Relaxed surfaces of RuPtAl2 (P4/mmm)

Miller indices refer to the conventional cell with roughly a = 3.0 Å, c = 6.0 Å. A slab's termination, or an adsorbate's site, needn't be the most stable one. Unless it was free, the lattice is the bulk crystal's, which may come from another functional.

A (110) slab (14 Al, 7 Pt and 7 Ru atoms), relaxed in r2SCAN:
28
Lattice="4.3077 0 0 0 5.8973 0 0 0 27.3432" pbc="T T F"
Ru 0 0 7.233
Al 2.154 1.444 7.215
Al 2.154 4.453 7.215
Pt 0 2.949 7.312
Al 0 1.382 9.321
Al 0 4.516 9.321
Ru 2.154 0 9.38
Pt 2.154 2.949 9.484
Ru 0 0 11.506
Al 2.154 1.37 11.528
Pt 0 2.949 11.522
Al 2.154 4.527 11.528
Ru 2.154 0 13.672
Al 0 1.372 13.672
Pt 2.154 2.949 13.672
Al 0 4.525 13.672
Ru 0 0 15.837
Al 2.154 1.37 15.815
Pt 0 2.949 15.821
Al 2.154 4.527 15.815
Pt 2.154 2.949 17.859
Ru 2.154 0 17.963
Al 0 1.382 18.022
Al 0 4.516 18.022
Pt 0 2.949 20.031
Ru 0 0 20.11
Al 2.154 1.444 20.128
Al 2.154 4.453 20.128

A (001) slab (12 Al, 6 Pt and 6 Ru atoms), relaxed in r2SCAN:
24
Lattice="3.046 0 0 0 6.0921 0 0 0 32.1118" pbc="T T F"
Pt 0 0 7.4
Al 1.523 1.517 8.761
Al 1.523 4.575 8.761
Ru 0 3.046 10.086
Ru 0 0 10.225
Al 1.523 1.542 11.537
Al 1.523 4.55 11.537
Pt 0 0 13.118
Pt 0 3.046 13.102
Al 1.523 1.516 14.672
Al 1.523 4.577 14.672
Ru 0 3.046 16.05
Ru 0 0 16.062
Al 1.523 1.531 17.44
Al 1.523 4.562 17.44
Pt 0 0 19.01
Pt 0 3.046 18.994
Al 1.523 1.504 20.574
Al 1.523 4.588 20.574
Ru 0 3.046 21.886
Ru 0 0 22.025
Al 1.523 1.529 23.351
Al 1.523 4.563 23.351
Pt 0 3.046 24.712

A (102) slab (14 Al, 7 Pt and 7 Ru atoms), relaxed in r2SCAN:
28
Lattice="3.046 0 0 0 8.4789 0 0 0 27.2647" pbc="T T F"
Al 1.523 8.292 7.18
Al 1.523 4.145 7.299
Ru 0 6.246 7.319
Pt 0 1.943 7.383
Al 1.523 6.116 9.301
Al 1.523 2.004 9.45
Ru 0 4.085 9.42
Pt 0 8.264 9.472
Al 1.523 3.942 11.44
Ru 0 1.896 11.51
Pt 0 6.115 11.538
Al 1.523 8.313 11.595
Al 1.523 1.778 13.556
Pt 0 3.964 13.632
Ru 0 8.203 13.632
Al 1.523 6.15 13.709
Pt 0 1.814 15.727
Al 1.523 8.093 15.67
Al 1.523 3.986 15.825
Ru 0 6.032 15.755
Ru 0 3.843 17.845
Al 1.523 5.924 17.815
Pt 0 8.143 17.792
Al 1.523 1.812 17.963
Ru 0 1.682 19.946
Pt 0 5.985 19.882
Al 1.523 3.783 19.965
Al 1.523 8.115 20.085

A (103) slab (28 Al, 14 Pt and 14 Ru atoms), relaxed in r2SCAN:
56
Lattice="3.046 0 0 0 21.7516 0 0 0 25.9817" pbc="T T F"
Pt 0 1.614 7.457
Al 1.523 3.683 7.724
Al 1.523 14.737 7.697
Ru 0 5.708 8.125
Ru 0 16.669 8.081
Al 1.523 7.725 8.347
Al 1.523 18.679 8.29
Pt 0 9.751 8.938
Pt 0 20.68 8.918
Al 1.523 11.909 9.231
Al 1.523 1.078 9.389
Ru 0 13.979 9.552
Ru 0 3.186 9.787
Al 1.523 16.076 9.99
Al 1.523 5.19 10.06
Pt 0 7.258 10.616
Pt 0 18.188 10.554
Al 1.523 9.432 10.988
Al 1.523 20.35 10.992
Ru 0 11.502 11.294
Ru 0 0.646 11.398
Al 1.523 13.509 11.558
Al 1.523 2.653 11.717
Pt 0 15.634 12.099
Pt 0 4.758 12.247
Al 1.523 17.811 12.637
Al 1.523 6.91 12.718
Ru 0 8.955 12.991
Ru 0 19.831 12.991
Al 1.523 0.098 13.345
Al 1.523 11 13.263
Pt 0 13.151 13.734
Pt 0 2.276 13.882
Al 1.523 15.257 14.265
Al 1.523 4.401 14.424
Ru 0 17.264 14.584
Ru 0 6.408 14.687
Al 1.523 8.478 14.993
Al 1.523 19.312 14.99
Pt 0 10.652 15.366
Pt 0 21.473 15.428
Al 1.523 12.72 15.922
Al 1.523 1.834 15.992
Ru 0 14.724 16.195
Ru 0 3.93 16.43
Al 1.523 16.831 16.592
Al 1.523 6 16.751
Pt 0 8.158 17.043
Pt 0 18.981 17.064
Al 1.523 10.185 17.635
Al 1.523 20.983 17.692
Ru 0 1.24 17.901
Ru 0 12.201 17.857
Al 1.523 3.173 18.285
Al 1.523 14.227 18.258
Pt 0 16.296 18.524
